Computed properties of CsPo (Pbam)

The starting structure is a guess, made by putting other elements into another crystal's structure, with its cell estimated from like compounds, by learned potentials and a fit to DFT's volumes.

The geometry is from HSE06 (VASP, 450 eV cutoff) under symmetry constraints. Single-point runs followed with r2SCAN+SOC (VASP) and TASK (VASP). Values from r2SCAN (VASP) follow a separate relaxation.

Computing times, on virtual CPUs of a shared Intel Xeon server
Method | k-points | One run
HSE06 (VASP) | 3×2×4 | 8.5 min on 16 CPUs
r2SCAN (VASP) | 4×2×5 | 4.2 min on 2 CPUs
r2SCAN+SOC (VASP) | 4×2×5 | 10 min on 4 CPUs
TASK (VASP) | 4×2×5 | 5.7 min on 1 CPU
DD-r2SCANH (VASP) | 2×1×3 | 3 min on 2 CPUs
One run is the wall time to compute the 8-atom cell from scratch, at fixed geometry with those k-points, plus any analysis of its bands, orbitals and charges, which differs between methods. One run of DD-r2SCANH (VASP) leaves out the run for its permittivity. Semilocal runs correct the energies, forces and stresses of HSE06 (VASP) for a coarse k-mesh, and a single run's time leaves them out.

Spin-orbit coupling splits the 6p bands of Po by 2 eV or more, so the gaps, masses and densities of states of a method without it are rough. TASK is a meta-GGA for band gaps, whose exchange depends strongly on the kinetic energy density, with LDA correlation. The HSE06 k-mesh is coarse, which can put its gap about 0.05 eV off.

Band gap (eV): HSE06 gives 1.34, r2SCAN gives 0.98, r2SCAN+SOC gives 0.67, TASK gives 1.56
Formation energy (eV/atom): HSE06 gives −0.877, r2SCAN gives −0.954
Volume per atom (Å³): HSE06 gives 49.21, r2SCAN gives 48.52
Harmonic-mean electron mass (m_e): r2SCAN gives 0.752, TASK gives 1.212
Harmonic-mean hole mass (m_e): r2SCAN gives 0.57, TASK gives 0.75

In HSE06 the gap is indirect; the valence edge is mainly Po p. PBEsol in the program VASP disagrees on the volume per atom, giving 44.70 Å³. The machine-learned potential PET-MAD-S 1.6 has no result, as it shrinks the cell's volume by over 3%, and such a cell with this element isn't given.

At 0 K, PBEsol in the program VASP finds a vibration that is very soft or unstable.

{"space_group": "Pbam (No. 55)", "abc_angstrom": [6.338, 11.902, 5.218], "angles": [90, 90, 90], "sites": [["Cs", "4g", 0.1759, 0.1344, 0], ["Po", "4h", 0.1397, 0.3993, 0.5]]}